Relaxed surfaces of Mn3N4 (Pnma)

Miller indices refer to the conventional cell with roughly a = 9.8 Å, b = 5.7 Å, c = 4.7 Å. A slab's termination, or an adsorbate's site, needn't be the most stable one. Unless it was free, the lattice is the bulk crystal's, which may come from another functional.

A (221) slab (60 Mn and 80 N atoms, net moment 0.6 μB), relaxed in r2SCAN with the first 56 atoms held:
140
Lattice="11.1118 0 0 -2.9251 10.9861 0 0 0 25.9463" pbc="T T F"
Mn -0.405 4.216 11.071
N 7.339 0.358 11.4
N 1.053 3.228 11.411
N 0.264 5.836 11.43
N 6.049 6.053 11.384
N 6.647 3.199 11.469
N -0.469 8.666 11.521
N 5.049 8.695 11.464
N 1.553 0.452 11.6
Mn 8.364 2.096 11.58
Mn 2.047 4.948 11.652
Mn 7.603 4.948 11.652
Mn 6.842 7.8 11.725
N 2.54 9.444 11.705
N 4.562 1.23 11.784
N 10.157 1.201 11.841
N 8.558 6.697 11.836
N 9.156 3.844 11.921
N 3.83 4.06 11.875
N 3.04 6.668 11.894
N 7.866 9.538 11.905
Mn 4.498 5.68 12.234
Mn 0.989 8.991 12.515
Mn -0.761 7.028 12.707
Mn -1.463 9.896 12.748
Mn 4.093 9.896 12.748
Mn 0.761 1.778 12.788
Mn 7.198 10.802 12.98
Mn 6.614 3.127 13.261
N 8.071 2.138 13.602
N 7.282 4.746 13.621
N 1.956 4.963 13.575
N 0.321 10.254 13.59
N 2.554 2.109 13.66
N 0.955 7.605 13.654
N 6.55 7.576 13.712
Mn 4.27 1.006 13.771
Mn 3.509 3.858 13.843
Mn 9.065 3.858 13.843
N 5.647 10.348 13.79
Mn 2.748 6.71 13.915
N -1.553 8.354 13.896
N 0.469 0.14 13.974
N 6.063 0.111 14.032
N 4.464 5.607 14.026
N 5.062 2.754 14.111
N -0.264 2.97 14.065
N -1.053 5.578 14.084
N 3.773 8.448 14.096
Mn 0.405 4.59 14.425
Mn 8.008 7.901 14.706
Mn 6.258 5.938 14.898
Mn 0 8.806 14.938
Mn 5.556 8.806 14.938
Mn 7.779 0.688 14.979
Mn 3.104 9.712 15.171
N 2.92 0.752 7.325
N 7.772 10.685 7.275
N 7.963 0.691 7.511
N 7.873 3.43 7.457
Mn 1.16 0.242 7.992
Mn 7.302 1.919 8.318
Mn 9.684 0.886 8.365
Mn 7.631 9.243 8.521
Mn 3.899 1 8.583
Mn 8.83 3.885 8.771
Mn 3.699 5.352 8.84
N 0.331 1.435 9.098
N 5.648 1.548 9.115
N -0.383 4.256 9.249
N -0.953 7.186 9.227
N -1.806 9.863 9.221
N 5.119 4.413 9.288
N 4.359 6.902 9.316
Mn 1.314 3.162 9.432
N 3.586 9.689 9.4
N 8.594 2.2 9.584
N 3.123 2.295 9.649
Mn 0.581 6.147 9.587
Mn 6.049 6.069 9.561
N 6.618 10.509 9.585
N 2.136 4.959 9.659
N 7.837 5.172 9.688
N 1.489 7.74 9.699
N 7.134 7.743 9.653
Mn -0.086 8.815 9.652
N 0.872 10.57 9.748
Mn 8.623 6.768 9.985
Mn 5.012 10.052 10.301
Mn 4.886 2.925 10.516
Mn 3.26 8.08 10.455
Mn 2.653 10.973 10.524
Mn 0.037 0.027 10.577
Mn 3.109 0.903 10.843
Mn 2.525 2.04 15.445
N 3.965 1.039 15.768
N 3.237 3.634 15.763
N 8.964 3.901 15.807
N 7.321 9.165 15.81
N 9.548 1.032 15.933
N 7.99 6.496 15.868
Mn 4.974 2.729 15.995
N 2.502 6.54 16.006
N 1.509 9.31 15.963
Mn -2.795 10.898 15.974
Mn -0.606 2.786 16.06
Mn -1.305 5.682 16.056
N 4.581 10.08 16.123
N 0.95 1.642 16.245
N 5.987 4.47 16.217
N 0.385 4.556 16.233
N 5.447 7.268 16.224
N 6.768 1.908 16.258
N -0.999 9.942 16.262
N -0.265 7.37 16.364
Mn 7.444 3.552 16.712
Mn 2.211 4.775 17.054
Mn 3.9 6.882 17.075
Mn 7.281 7.748 17.054
Mn 1.506 7.9 17.122
Mn 0.714 10.643 17.222
Mn -1.015 8.584 17.457
Mn 9.564 0.991 17.765
N 10.991 0.027 17.947
N 3.229 8.272 17.93
Mn 3.986 10.012 17.903
N 5.448 0.014 17.966
N 10.303 2.538 18.005
N 4.75 2.626 17.966
N 3.878 5.439 18.02
Mn 6.446 1.619 18.084
Mn 0.922 1.653 18.087
Mn 5.478 4.42 18.124
N 8.569 8.008 18.14
N 1.9 3.351 18.35
N 0.442 8.979 18.307
N 7.969 0.498 18.388
N 2.623 0.809 18.389
N 7.115 3.463 18.436
Mn 3.235 2.37 18.861

A (311) slab (60 Mn and 80 N atoms, net moment 2.3 μB), relaxed in r2SCAN with the first 56 atoms held:
140
Lattice="7.4328 0 0 1.7465 14.7367 0 0 0 27.618" pbc="T T F"
Mn 3.06 2.724 11.432
Mn 7.649 10.092 11.432
Mn 7.235 6.512 11.508
Mn 4.347 13.841 11.544
Mn 0.193 1.216 11.556
Mn 2.596 11.166 11.697
N 7.549 4.555 12.003
N 1.704 6.964 12.023
N 5.77 10.538 11.967
N 2.446 14.304 12.049
N 4.111 8.016 12.125
N 8.407 11.822 12.093
N 3.367 0.878 12.151
N 4.767 3.17 12.199
Mn 5.246 1.362 12.652
Mn 2.403 8.73 12.652
N 7.472 14.29 13.106
N 7.126 1.845 13.154
N 3.832 5.638 13.211
N 8.128 9.445 13.18
N 2.36 3.157 13.256
N 6.469 6.923 13.338
N 3.103 10.496 13.282
N 4.69 12.906 13.302
Mn 2.21 6.294 13.608
Mn 2.867 1.508 13.749
Mn 0.459 3.619 13.761
Mn 5.004 10.948 13.796
Mn 0 0 13.873
Mn 4.175 3.789 13.95
Mn 4.59 7.368 13.873
Mn 8.72 11.117 13.985
Mn 6.312 13.228 13.997
Mn 6.969 8.442 14.138
N 4.489 1.831 14.444
N 2.71 7.814 14.408
N 6.077 4.24 14.464
N 5.347 9.098 14.535
N 6.819 11.58 14.49
N 1.708 0.446 14.641
N 1.051 5.292 14.567
N 2.053 12.891 14.593
Mn 6.776 6.006 15.094
Mn 3.933 13.375 15.094
N 4.412 11.567 15.547
N 5.068 6.721 15.621
N 5.813 13.858 15.595
N 6.733 0.433 15.697
N 0.773 2.914 15.653
N 7.476 7.772 15.723
N 1.631 10.182 15.743
N 3.409 4.199 15.779
Mn 6.583 3.57 16.049
Mn 4.832 0.895 16.202
Mn 1.944 8.224 16.238
Mn 8.987 13.521 16.19
N 1.912 13.127 7.339
N 4.503 4.799 8.185
Mn 8.586 14.413 8.175
N 5.121 0.064 8.317
N 8.433 8.513 8.325
N 1.691 3.528 8.434
Mn 8.44 11.76 8.47
N 5.067 12.367 8.452
N 7.54 1.198 8.561
N 2.551 10.96 8.573
Mn 1.537 6.93 8.765
Mn 3.278 3.913 9.044
Mn 6.792 9.099 8.989
Mn 3.188 12.751 8.984
Mn 1.831 1.7 9.052
Mn 5.898 5.247 9.118
Mn 5.591 13.843 9.118
Mn 5.652 1.783 9.191
Mn 2.86 9.197 9.2
N 4.827 9.6 9.519
N 3.735 2.258 9.563
N 7.731 5.91 9.608
N 3.03 7.267 9.605
N 7.261 10.831 9.627
N 8.793 13.235 9.605
N 4.022 14.536 9.58
N 6.422 3.555 9.735
Mn 0.883 4.131 10.167
Mn 5.492 11.449 10.178
N 1.35 2.336 10.714
N 2.759 4.562 10.66
N 5.392 5.878 10.813
N 6.913 8.338 10.843
N 3.758 12.161 10.751
N 6.139 13.241 10.752
N 5.98 0.835 10.952
N 2.078 9.64 10.962
Mn 5.282 9.008 11.149
Mn 3.476 6.361 11.279
Mn 5.93 4.222 11.37
Mn 8.031 13.656 11.373
Mn 1.552 4.649 16.31
Mn 6.13 11.959 16.289
Mn 1.102 1.11 16.428
Mn 5.699 8.398 16.435
Mn 3.228 10.531 16.46
Mn 3.927 5.705 16.577
N 7.113 5.099 16.787
N 2.318 6.406 16.847
N 3.749 8.851 16.931
N 3.144 13.888 16.867
N 3.023 1.477 16.981
N 5.384 2.577 16.976
N 7.867 12.428 16.981
N 6.469 10.154 17.071
Mn 3.678 3.286 17.587
Mn 8.335 10.631 17.619
N 5.211 0.223 18.135
N 0.3 1.595 18.141
N 1.998 4.041 18.11
N 1.319 8.792 18.133
N 2.779 11.135 18.077
N 4.44 5.07 18.175
N 6.058 7.505 18.216
N 5.461 12.332 18.156
Mn 3.705 12.974 18.47
Mn 3.579 0.868 18.609
Mn 5.946 1.984 18.622
Mn 6.354 5.44 18.581
Mn 7.168 13.073 18.634
Mn 3.132 9.126 18.679
Mn 6.032 10.725 18.739
Mn 2.585 5.838 18.822
Mn 0.818 3.016 19.069
N 0.743 6.124 19.227
Mn 7.608 7.719 19.181
N 4.085 2.362 19.295
N 6.631 3.664 19.305
N 7.635 11.355 19.283
N 4.291 14.54 19.343
N 3.467 7.458 19.458
N 4.697 9.789 19.532
Mn 5.163 8.131 19.719
N 6.657 8.069 20.621

A (001) slab (36 Mn and 48 N atoms), relaxed in r2SCAN:
84
Lattice="5.7012 0 0 0 9.836 0 0 0 28.7004" pbc="T T F"
N 1.425 8.626 7.277
N 4.276 4.028 7.494
N 2.951 1.083 7.648
N 5.601 1.083 7.648
Mn 1.425 0.475 7.933
Mn 4.276 2.306 8.429
Mn 2.947 4.871 8.489
Mn 5.605 4.871 8.489
Mn 4.276 9.395 8.549
Mn 1.425 7.876 8.764
N 1.425 5.989 8.957
N 2.873 3.235 9.522
N 5.679 3.235 9.522
N 3.014 8.311 9.617
N 5.538 8.311 9.617
N 4.276 5.644 9.689
N 1.425 0.814 9.799
N 4.276 0.845 9.835
Mn 4.276 3.95 10.442
Mn 1.425 2.58 10.711
Mn 0.005 0.042 10.835
Mn 2.845 0.042 10.835
Mn 4.276 7.31 10.802
Mn 1.425 5.873 10.953
N 4.276 8.967 11.799
N 0.049 1.685 11.947
N 2.802 1.685 11.947
N 1.425 4.279 11.881
N 0.069 6.591 11.966
N 2.782 6.591 11.966
N 1.425 9.171 12.049
N 4.276 4.087 12.206
Mn 1.425 0.956 12.819
Mn 0.015 4.97 13.101
Mn 2.836 4.97 13.101
Mn 4.276 2.375 13.151
Mn 1.425 7.539 13.161
Mn 4.276 8.987 13.578
N 1.425 5.821 14.074
N 2.89 3.313 14.289
N 5.662 3.313 14.289
N 4.276 5.67 14.347
N 4.276 0.752 14.35
N 2.89 8.231 14.408
N 5.662 8.231 14.408
N 1.425 0.903 14.623
Mn 4.276 4.069 15.119
Mn 1.425 2.621 15.536
Mn 4.276 7.294 15.546
Mn 0.015 0.052 15.596
Mn 2.836 0.052 15.596
Mn 1.425 5.874 15.878
N 4.276 9.005 16.49
N 1.425 4.253 16.648
N 0.069 1.674 16.731
N 2.782 1.674 16.731
N 0.049 6.604 16.75
N 2.802 6.604 16.75
N 1.425 9.197 16.815
N 4.276 4.05 16.898
Mn 1.425 0.955 17.744
Mn 4.276 2.393 17.895
Mn 0.005 4.96 17.862
Mn 2.845 4.96 17.862
Mn 1.425 7.499 17.986
Mn 4.276 8.871 18.255
N 1.425 5.733 18.899
N 4.276 5.765 18.862
N 4.276 0.728 19.009
N 3.014 3.394 19.08
N 5.538 3.394 19.08
N 2.873 8.155 19.174
N 5.679 8.155 19.174
N 1.425 1.072 19.74
Mn 1.425 2.959 19.932
Mn 4.276 4.479 20.149
Mn 2.946 9.791 20.208
Mn 5.605 9.791 20.208
Mn 4.276 7.226 20.269
Mn 1.425 5.394 20.764
N 2.951 6.002 21.049
N 5.601 6.002 21.049
N 4.276 8.947 21.204
N 1.425 3.709 21.419

A (012) slab (60 Mn and 80 N atoms), relaxed in r2SCAN:
140
Lattice="9.836 0 0 0 12.3595 0 0 0 25.3403" pbc="T T F"
N 0.996 1.022 7.371
Mn 6.072 3.907 7.431
N 4.031 7.262 7.42
N 6.654 2.185 7.48
N 8.239 11.979 7.65
N 5.846 10.09 7.676
Mn 7.588 10.327 7.706
N 6.688 5.552 7.835
N 1.049 6.296 7.845
Mn 0.259 2.573 7.976
Mn 4.764 8.717 8.097
Mn 2.743 1.172 8.206
N 4.524 4.259 8.209
N 3.595 11.956 8.176
Mn 7.358 1.011 8.415
N 9.136 4.249 8.495
Mn 2.391 7.415 8.462
Mn 9.312 7.411 8.508
N 0.969 10.644 8.476
Mn 5.037 6.053 8.674
Mn 0.092 12.287 8.664
N 8.341 9.059 8.792
N 1.686 3.149 8.876
Mn 0.853 4.872 8.85
N 8.934 1.632 9.1
N 3.291 9.155 9.08
Mn 5.467 11.209 9.326
Mn 7.597 4.992 9.448
Mn 2.583 11.028 9.437
N 5.609 7.865 9.482
N 0.841 8.04 9.55
N 3.952 1.889 9.576
N 3.253 6.418 9.799
N 1.622 0.418 9.948
N 6.427 0.441 9.869
Mn 4.752 3.581 9.939
Mn 0.079 9.774 9.868
N 8.299 6.764 9.96
N 5.822 5.189 10.249
Mn 3.974 8.013 10.348
Mn 7.291 8.437 10.425
N 9.112 11.501 10.444
Mn 2.301 2.278 10.551
N 0.839 5.395 10.637
N 4.125 11.545 10.595
Mn 8.966 2.454 10.732
N 6.442 10.305 10.804
Mn 4.858 0.933 10.966
N 3.234 3.949 11.053
N 8.178 4.024 11.115
Mn 0.016 7.115 11.068
N 1.585 10.245 11.063
N 8.949 8.8 11.35
Mn 0.827 11.838 11.25
Mn 2.551 5.721 11.517
Mn 7.459 11.947 11.45
N 0.704 2.726 11.587
N 5.586 2.711 11.554
N 4.025 9.016 11.815
Mn 5.854 5.957 11.879
N 8.204 1.444 12.006
N 3.254 1.419 12.138
Mn 9.832 4.454 12.11
N 1.666 7.497 12.122
Mn 4.922 10.666 12.074
N 6.575 7.564 12.156
Mn 4.024 2.988 12.363
N 5.802 12.337 12.406
Mn 7.239 3.135 12.63
N 4.226 6.23 12.551
Mn 2.321 9.348 12.688
N 9.144 6.253 12.767
N 0.884 0.146 12.911
Mn 8.942 9.495 12.954
Mn 0.004 1.817 13.243
N 1.657 4.918 13.162
N 6.585 4.986 13.196
Mn 4.914 8.029 13.208
N 8.172 11.064 13.179
N 3.286 11.039 13.311
Mn 0.936 6.525 13.439
N 8.943 3.466 13.502
N 5.622 9.757 13.73
Mn 7.469 6.762 13.801
N 0.668 9.772 13.764
Mn 2.541 0.536 13.867
N 4.031 3.683 13.968
Mn 5.745 0.645 14.067
Mn 4.934 5.368 14.25
N 3.26 8.459 14.202
N 6.503 2.238 14.255
N 8.152 8.534 14.265
Mn 9.776 11.55 14.351
N 1.524 2.178 14.513
Mn 4.048 10.029 14.585
N 9.043 0.938 14.722
N 5.758 7.088 14.681
Mn 7.219 10.205 14.766
N 4.194 0.982 14.873
Mn 2.373 4.046 14.893
Mn 8.891 4.47 14.969
N 0.904 7.294 15.069
Mn 4.997 2.709 15.45
N 3.381 5.719 15.358
Mn 9.67 8.902 15.378
N 1.509 12.042 15.448
N 6.54 12.066 15.369
N 8.171 6.065 15.519
N 8.87 10.594 15.741
N 5.759 4.443 15.768
N 0.691 4.618 15.835
Mn 7.501 1.455 15.88
Mn 2.679 7.492 15.87
Mn 0.549 1.275 15.991
N 8.21 3.328 16.237
N 4.016 10.852 16.217
N 6.604 9.335 16.442
N 3.423 3.424 16.526
Mn 5.772 7.612 16.467
Mn 0.119 6.43 16.644
Mn 5.01 0.196 16.653
N 5.888 1.839 16.842
Mn 4.394 5.071 16.81
N 4.218 8.234 16.823
Mn 7.309 5.068 16.855
Mn 2.44 11.472 16.902
N 8.512 0.526 17.141
N 9.441 8.223 17.108
Mn 7.66 11.309 17.111
Mn 9.683 3.765 17.22
Mn 5.177 9.911 17.342
N 5.967 6.187 17.472
N 1.769 6.931 17.483
Mn 2.671 2.155 17.611
N 0.929 2.392 17.641
N 3.321 0.505 17.668
N 1.736 10.298 17.838
N 8.949 5.221 17.897
Mn 1.153 8.576 17.887
N 5.913 11.461 17.947

A (011) slab (36 Mn and 48 N atoms), relaxed in r2SCAN with the first 28 atoms held:
84
Lattice="7.4328 0 0 0 9.836 0 0 0 24.5457" pbc="T T F"
N 2.009 5.787 10.798
N 5.725 8.967 10.798
Mn 0 0 10.978
Mn 3.716 4.918 10.978
N 1.708 0.869 11.158
N 5.424 4.049 11.158
N 6.733 1.647 11.873
Mn 4.832 2.332 11.866
Mn 1.115 2.586 11.866
N 3.017 3.271 11.873
N 6.66 6.565 11.96
N 2.944 8.189 11.96
Mn 0.849 5.832 12.184
Mn 4.566 8.922 12.184
Mn 2.187 0 12.807
N 4.066 0.696 12.781
N 0.35 4.222 12.781
Mn 5.903 4.918 12.807
N 4.023 5.614 12.832
N 0.307 9.14 12.832
Mn 7.24 0.914 13.43
Mn 3.524 4.004 13.43
N 1.429 1.647 13.654
N 5.146 3.271 13.654
N 1.356 6.565 13.741
Mn 3.258 7.25 13.748
Mn 6.974 7.504 13.748
N 5.073 8.189 13.741
N 5.451 5.494 7.002
N 1.734 9.26 7.001
N 4.534 0.758 7.296
N 0.817 4.16 7.296
Mn 2.986 0.187 7.705
Mn 6.702 4.731 7.706
Mn 0.454 2.343 8.32
Mn 4.17 2.574 8.32
Mn 4.036 5.883 8.323
Mn 0.32 8.871 8.323
N 2.336 1.761 8.358
N 6.053 3.156 8.358
N 2.344 6.59 8.375
N 6.06 8.164 8.375
N 7.137 0.622 9.026
N 3.42 4.296 9.026
Mn 1.565 4.999 9.074
Mn 5.282 9.754 9.073
N 7.085 5.61 9.259
N 3.369 9.144 9.259
Mn 2.925 0.951 9.895
Mn 6.642 3.967 9.895
N 4.427 6.532 10.011
N 0.711 8.222 10.011
N 4.544 1.593 10.077
N 0.828 3.325 10.077
Mn 6.328 7.284 10.061
Mn 2.612 7.47 10.061
N 6.333 5.792 14.52
N 2.617 8.962 14.52
Mn 4.345 0.049 14.722
Mn 0.629 4.869 14.722
N 6.04 0.916 14.832
N 2.324 4.001 14.832
N 3.673 1.687 15.401
N 7.39 3.231 15.401
Mn 1.827 2.252 15.463
Mn 5.544 2.666 15.463
N 3.632 6.416 15.579
N 7.348 8.338 15.579
Mn 5.231 5.752 15.943
Mn 1.514 9.002 15.943
N 0.998 0.751 16.379
N 4.715 4.166 16.379
Mn 6.548 0.322 16.476
Mn 2.832 4.595 16.477
N 0.968 5.213 16.692
N 4.685 9.54 16.692
Mn 0.31 6.988 16.914
Mn 4.026 7.765 16.915
Mn 3.989 1.526 17.217
Mn 0.273 3.39 17.217
N 5.796 6.846 17.161
N 2.08 7.908 17.161
N 6.087 1.977 17.251
N 2.371 2.939 17.251
